Relaxed surfaces of CN2Zr6 (P42/mnm)

Miller indices refer to the conventional cell with roughly a = 5.5 Å, c = 9.8 Å. A slab's termination, or an adsorbate's site, needn't be the most stable one. Unless it was free, the lattice is the bulk crystal's, which may come from another functional.

A (110) slab with H added as an adsorbate (C6HN12Zr36), relaxed in r2SCAN with the first 33 atoms held:
55
Lattice="7.6953 0 0 0 10.0142 0 0 0 25.8266" pbc="T T F"
Zr 0 0 6.446
Zr 0 3.323 6.408
Zr 0 6.691 6.408
C 3.848 0 7.783
N 0 1.661 7.838
Zr 2.309 1.699 7.787
Zr 5.387 1.699 7.787
N 3.848 3.348 7.813
C 0 5.007 7.826
Zr 2.318 5.007 7.798
Zr 5.378 5.007 7.798
N 3.848 6.666 7.813
Zr 2.309 8.316 7.787
Zr 5.387 8.316 7.787
N 0 8.353 7.838
Zr 0 0 9.393
Zr 0 3.309 9.395
Zr 0 6.705 9.395
Zr 3.848 0 10.106
Zr 3.848 3.313 10.117
Zr 3.848 6.702 10.117
C 0 0 11.663
Zr 1.571 1.69 11.663
N 3.848 1.655 11.663
Zr 6.124 1.69 11.663
N 0 3.34 11.663
Zr 1.565 5.007 11.663
C 3.848 5.007 11.663
Zr 6.13 5.007 11.663
N 0 6.674 11.663
Zr 1.571 8.324 11.663
Zr 6.124 8.324 11.663
N 3.848 8.359 11.663
Zr 3.848 0 13.232
Zr 3.848 3.312 13.211
Zr 3.848 6.702 13.211
Zr 0 0 13.926
Zr 0 3.293 13.948
Zr 0 6.721 13.948
N 0 1.648 15.506
Zr 2.307 1.706 15.543
Zr 5.388 1.706 15.543
N 3.848 3.345 15.518
C 0 5.007 15.474
Zr 2.323 5.007 15.473
Zr 5.372 5.007 15.473
N 3.848 6.669 15.518
Zr 2.307 8.307 15.542
Zr 5.388 8.307 15.542
N 0 8.365 15.507
C 3.848 0 15.551
Zr 0 0 16.88
Zr 0 3.407 16.978
Zr 0 6.605 16.978
H 0 5.006 18.288

A (110) slab with H added as an adsorbate (C6HN12Zr36), relaxed in r2SCAN with the first 33 atoms held:
55
Lattice="7.6953 0 0 0 10.0142 0 0 0 25.8266" pbc="T T F"
Zr 0 0 6.446
Zr 0 3.323 6.408
Zr 0 6.691 6.408
C 3.848 0 7.783
N 0 1.661 7.838
Zr 2.309 1.699 7.787
Zr 5.387 1.699 7.787
N 3.848 3.348 7.813
C 0 5.007 7.826
Zr 2.318 5.007 7.798
Zr 5.378 5.007 7.798
N 3.848 6.666 7.813
Zr 2.309 8.316 7.787
Zr 5.387 8.316 7.787
N 0 8.353 7.838
Zr 0 0 9.393
Zr 0 3.309 9.395
Zr 0 6.705 9.395
Zr 3.848 0 10.106
Zr 3.848 3.313 10.117
Zr 3.848 6.702 10.117
C 0 0 11.663
Zr 1.571 1.69 11.663
N 3.848 1.655 11.663
Zr 6.124 1.69 11.663
N 0 3.34 11.663
Zr 1.565 5.007 11.663
C 3.848 5.007 11.663
Zr 6.13 5.007 11.663
N 0 6.674 11.663
Zr 1.571 8.324 11.663
Zr 6.124 8.324 11.663
N 3.848 8.359 11.663
Zr 3.852 3.314 13.214
Zr 3.85 6.703 13.21
Zr 3.854 10.013 13.225
Zr 7.691 3.315 13.934
Zr 7.683 6.704 13.939
Zr 7.687 10.008 13.936
N 7.688 1.663 15.451
N 3.849 3.35 15.527
Zr 2.309 5.011 15.493
Zr 5.362 5.012 15.539
C 7.682 5 15.525
N 3.843 6.665 15.515
Zr 2.301 8.312 15.503
N 7.679 8.36 15.509
C 3.847 0 15.559
Zr 2.295 1.697 15.586
Zr 5.378 1.7 15.551
Zr 5.371 8.31 15.556
Zr 0.052 0.025 16.89
Zr 0.032 3.293 16.928
Zr 7.681 6.695 16.926
H 1.314 1.656 17.589
